Relaxed point defects in Fe2CoGe (F-43m)

Each is one defect in a periodic cell, named by the atoms that it adds and removes. Nearby atoms may have rearranged, and its site needn't be the most stable one. Unless it was free, the lattice is the bulk crystal's, which may come from another functional.

One Co vacancy (Co15Fe32Ge16, net moment 94.8 μB), relaxed in r2SCAN:
63
Lattice="-5.6917 5.6917 -5.6917 5.6917 5.6917 -5.6917 5.6917 -5.6917 -5.6917" pbc="T T T"
Fe 4.275 4.275 -15.648
Ge 4.267 4.267 -12.809
Fe 7.108 4.264 -12.8
Fe 4.264 7.108 -12.8
Co 2.857 0.01 -11.374
Fe 5.69 0.002 -11.381
Fe 2.846 2.846 -11.399
Co 5.682 2.835 -11.374
Co 0.01 2.857 -11.374
Fe 0.002 5.69 -11.381
Co 2.835 5.682 -11.374
Fe 1.433 1.433 -9.95
Fe 7.119 1.417 -9.967
Fe 4.258 4.258 -9.95
Fe 1.417 7.119 -9.967
Ge 4.21 1.482 -9.901
Ge 1.482 4.21 -9.901
Co 0.01 0.01 -8.526
Fe 2.846 -0.015 -8.538
Co 5.682 0.01 -8.549
Fe 8.538 0 -8.538
Fe -0.015 2.846 -8.538
Fe 5.707 2.846 -8.538
Co 0.01 5.682 -8.549
Fe 2.846 5.707 -8.538
Co 5.682 5.682 -8.526
Fe 0 8.538 -8.538
Ge 1.482 1.482 -7.174
Ge 4.21 4.21 -7.174
Fe 4.275 -4.264 -7.108
Ge 4.267 -1.425 -7.117
Fe 7.108 -1.417 -7.119
Fe 4.258 1.433 -7.125
Ge 7.117 1.425 -7.117
Fe -4.264 4.275 -7.108
Ge -1.425 4.267 -7.117
Fe 1.433 4.258 -7.125
Fe -1.417 7.108 -7.119
Ge 1.425 7.117 -7.117
Fe 2.846 -2.846 -5.692
Fe 0.002 0.002 -5.694
Co 2.835 0.01 -5.701
Fe -2.846 2.846 -5.692
Co 0.01 2.835 -5.701
Fe 2.846 2.846 -5.676
Co 5.682 2.857 -5.701
Co 2.857 5.682 -5.701
Fe 5.69 5.69 -5.694
Ge 4.266 -4.267 -4.267
Ge 1.425 -1.425 -4.267
Fe 4.264 -1.417 -4.275
Ge -1.425 1.425 -4.267
Fe 1.417 1.417 -4.264
Ge 4.267 1.425 -4.266
Ge -4.267 4.266 -4.267
Fe -1.417 4.264 -4.275
Ge 1.425 4.267 -4.266
Co 2.846 -2.846 -2.846
Fe 2.846 0 -2.846
Co -2.846 2.846 -2.846
Fe 0 2.846 -2.846
Co 2.846 2.846 -2.846
Ge 1.425 1.425 -1.425

One Fe vacancy (Co16Fe31Ge16, net moment 95.1 μB), relaxed in r2SCAN:
63
Lattice="-5.6917 5.6917 -5.6917 5.6917 5.6917 -5.6917 5.6917 -5.6917 -5.6917" pbc="T T T"
Ge 4.26 4.26 -12.8
Fe 2.823 2.823 -11.381
Co 5.692 2.846 -11.383
Co 2.846 5.692 -11.383
Fe 1.392 1.392 -9.992
Ge 4.275 1.431 -9.952
Fe 7.114 1.427 -9.956
Ge 1.431 4.275 -9.952
Fe 4.265 4.265 -9.961
Fe 1.427 7.114 -9.956
Fe 2.823 0.002 -8.56
Fe 8.56 -0.002 -8.56
Fe 0.002 2.823 -8.56
Fe -0.002 8.56 -8.56
Co 0 0 -8.507
Co 5.692 0 -8.538
Co 2.85 2.85 -8.533
Fe 5.694 2.868 -8.515
Co 0 5.692 -8.538
Fe 2.868 5.694 -8.515
Fe 1.427 -1.427 -7.114
Ge 4.26 -1.416 -7.123
Fe 7.119 -1.422 -7.119
Fe -1.427 1.427 -7.114
Ge 1.431 1.431 -7.108
Fe 4.265 1.422 -7.119
Ge 7.123 1.416 -7.123
Ge -1.416 4.26 -7.123
Fe 1.422 4.265 -7.119
Fe -1.422 7.119 -7.119
Ge 1.416 7.123 -7.123
Ge 4.335 4.335 -7.048
Fe 2.868 -2.868 -5.694
Co 5.692 -2.815 -5.692
Fe 0 0 -5.692
Co 2.846 0 -5.692
Fe 5.692 0 -5.692
Co 0 2.846 -5.692
Co 5.692 2.815 -5.692
Fe -2.868 2.868 -5.694
Fe 2.868 2.868 -5.69
Co -2.815 5.692 -5.692
Fe 0 5.692 -5.692
Co 2.815 5.692 -5.692
Ge 4.335 -4.335 -4.335
Ge 1.431 -1.431 -4.275
Fe 4.265 -1.422 -4.265
Ge -1.431 1.431 -4.275
Fe 1.427 1.427 -4.269
Ge 4.26 1.416 -4.26
Ge -4.335 4.335 -4.335
Fe -1.422 4.265 -4.265
Ge 1.416 4.26 -4.26
Fe 4.3 4.3 -4.3
Co 2.85 -2.85 -2.85
Co 0 0 -2.877
Co -2.85 2.85 -2.85
Fe 2.823 -0.002 -2.823
Fe -0.002 2.823 -2.823
Co 2.842 2.842 -2.842
Fe 1.392 -1.392 -1.392
Fe -1.392 1.392 -1.392
Ge 1.356 1.356 -1.356

One Ge vacancy (Co16Fe32Ge15, net moment 98.7 μB), relaxed in r2SCAN:
63
Lattice="-5.6917 5.6917 -5.6917 5.6917 5.6917 -5.6917 5.6917 -5.6917 -5.6917" pbc="T T T"
Co 2.849 2.849 -14.195
Ge 1.425 1.425 -12.806
Ge 7.099 1.434 -12.809
Ge 4.278 4.278 -12.798
Fe 7.109 4.266 -12.811
Ge 1.433 7.099 -12.809
Fe 4.266 7.109 -12.811
Fe 2.848 2.849 -11.381
Co 5.688 2.849 -11.377
Co 2.848 5.688 -11.377
Fe 4.266 -1.418 -9.954
Fe 1.42 1.42 -9.958
Ge 4.271 1.408 -9.971
Fe 7.111 1.421 -9.957
Fe -1.418 4.266 -9.954
Ge 1.407 4.272 -9.971
Fe 4.273 4.274 -9.953
Fe 1.42 7.112 -9.957
Ge 1.433 -1.42 -9.945
Ge -1.42 1.434 -9.945
Fe 8.535 -0.023 -8.56
Fe -0.024 8.536 -8.56
Co 0 0 -8.537
Fe 2.844 0.023 -8.514
Co 5.692 0 -8.538
Fe 0.022 2.844 -8.514
Co 8.531 2.849 -8.534
Co 2.857 2.857 -8.549
Fe 5.667 2.858 -8.513
Co -0.001 5.692 -8.538
Fe 2.857 5.667 -8.513
Co 5.689 5.689 -8.535
Co 2.848 8.532 -8.534
Ge 4.278 -1.431 -7.124
Fe 7.109 -1.418 -7.112
Fe 4.232 1.463 -7.078
Fe 1.463 4.232 -7.078
Fe 4.229 4.23 -7.075
Ge -1.431 4.278 -7.124
Fe 7.107 4.274 -7.119
Fe -1.418 7.109 -7.112
Fe 4.273 7.107 -7.119
Ge 1.486 1.487 -7.04
Co 5.688 -2.852 -5.694
Fe 2.848 -2.848 -5.694
Fe 0.02 0.02 -5.692
Co 2.849 -0.034 -5.695
Fe 5.668 0.023 -5.689
Fe -2.848 2.849 -5.694
Co -0.034 2.849 -5.695
Co 5.703 2.857 -5.703
Co -2.852 5.688 -5.694
Fe 0.022 5.668 -5.689
Co 2.857 5.703 -5.703
Fe 5.667 5.667 -5.703
Ge 1.425 -1.423 -4.271
Ge -1.423 1.425 -4.271
Fe 1.449 1.449 -4.295
Ge 4.195 1.487 -4.332
Ge 1.486 4.195 -4.332
Fe 4.232 4.232 -4.309
Fe 2.846 0.02 -2.866
Fe 0.02 2.846 -2.866
